Relaxed crystal structures

Na2ZrSe3 (C2/m), relaxed in HSE06:
{"group": "C2/m", "cell": {"a": 6.951, "b": 12.055, "c": 7.284, "beta": 108.86}, "sites": [["Zr", "4g", 0, 0.1685, 0], ["Na", "2b", 0, 0.5, 0], ["Na", "2c", 0, 0, 0.5], ["Na", "4h", 0, 0.6578, 0.5], ["Se", "4i", 0.2134, 0, 0.2225], ["Se", "8j", 0.2565, 0.319, 0.2234]]}

W2Se3S (P63/mmc), relaxed in HSE06:
{"group": "P6_3/mmc", "cell": {"a": 6.506, "c": 14.728}, "sites": [["W", "6h", 0.1696, 0.3392, 0.25], ["W", "2d", "2/3", "1/3", 0.25], ["S", "4f", "1/3", "2/3", 0.1457], ["Se", "12k", 0.8336, 0.6672, 0.1367]]}

Re2Se3S (P-1), relaxed in HSE06:
{"group": "P-1", "cell": {"a": 6.51, "b": 6.671, "c": 7.692, "alpha": 73.56, "beta": 104.14, "gamma": 120.01}, "sites": [["Re", "2i", 0.2016, 0.215, -0.0026], ["Re", "2i", 0.2539, 0.8148, 0.0085], ["Se", "2i", 0.129, 0.881, 0.2538], ["Se", "2i", 0.6164, 0.8377, 0.2308], ["Se", "2i", 0.1113, 0.3875, 0.1984], ["S", "2i", 0.6123, 0.364, 0.1495]]}

Re2Se3S (P-1), relaxed in HSE06:
{"group": "P-1", "cell": {"a": 6.538, "b": 6.674, "c": 7.539, "alpha": 91.88, "beta": 102.48, "gamma": 118.8}, "sites": [["Re", "2i", 0.013, 0.2075, 0.003], ["Re", "2i", 0.4334, 0.1829, 0.0088], ["Se", "2i", 0.2363, 0.8498, 0.7699], ["Se", "2i", 0.2444, 0.6315, 0.1712], ["Se", "2i", 0.2872, 0.3967, 0.8035], ["S", "2i", 0.2247, 0.1033, 0.2366]]}

Ru2Se3S (P21), relaxed in HSE06:
{"group": "P2_1", "cell": {"a": 5.852, "b": 5.853, "c": 5.855, "beta": 89.33}, "sites": [["Ru", "2a", 0.9925, -0.0076, 0.751], ["Ru", "2a", 0.4995, 0.5, 0.7586], ["S", "2a", 0.3867, 0.3815, 0.1359], ["Se", "2a", 0.6152, 0.6105, 0.3625], ["Se", "2a", 0.1174, 0.6119, 0.6328], ["Se", "2a", 0.8812, 0.3766, 0.8712]]}

Cd2ZnSe3 (Cmc21), relaxed in HSE06:
{"group": "Cmc2_1", "cell": {"a": 12.717, "b": 7.346, "c": 6.911}, "sites": [["Cd", "8b", 0.1637, 0.3304, 0], ["Zn", "4a", 0, 0.1611, 0.4994], ["Se", "8b", 0.1581, 0.3245, 0.3848], ["Se", "4a", 0, 0.1488, 0.8588]]}

Cd2ZnSe3 (Cc), relaxed in HSE06:
{"group": "Cc", "cell": {"a": 12.728, "b": 7.334, "c": 13.824, "beta": 90}, "sites": [["Zn", "4a", 0, 0.1633, 0], ["Cd", "4a", 0.3353, 0.1699, 0.0004], ["Cd", "4a", 0.6734, 0.1607, 0.0007], ["Zn", "4a", 0.8397, -0.0015, 0.2499], ["Cd", "4a", 0.1657, -0.0007, 0.2505], ["Cd", "4a", 0.5029, -0.0023, 0.2504], ["Se", "4a", 0.9939, 0.1588, 0.1809], ["Se", "4a", 0.3349, 0.1809, 0.192], ["Se", "4a", 0.6796, 0.1554, 0.1924], ["Se", "4a", 0.8456, 0.9942, 0.4294], ["Se", "4a", 0.1602, 0.9946, 0.4426], ["Se", "4a", 0.5028, 0.0166, 0.4426]]}
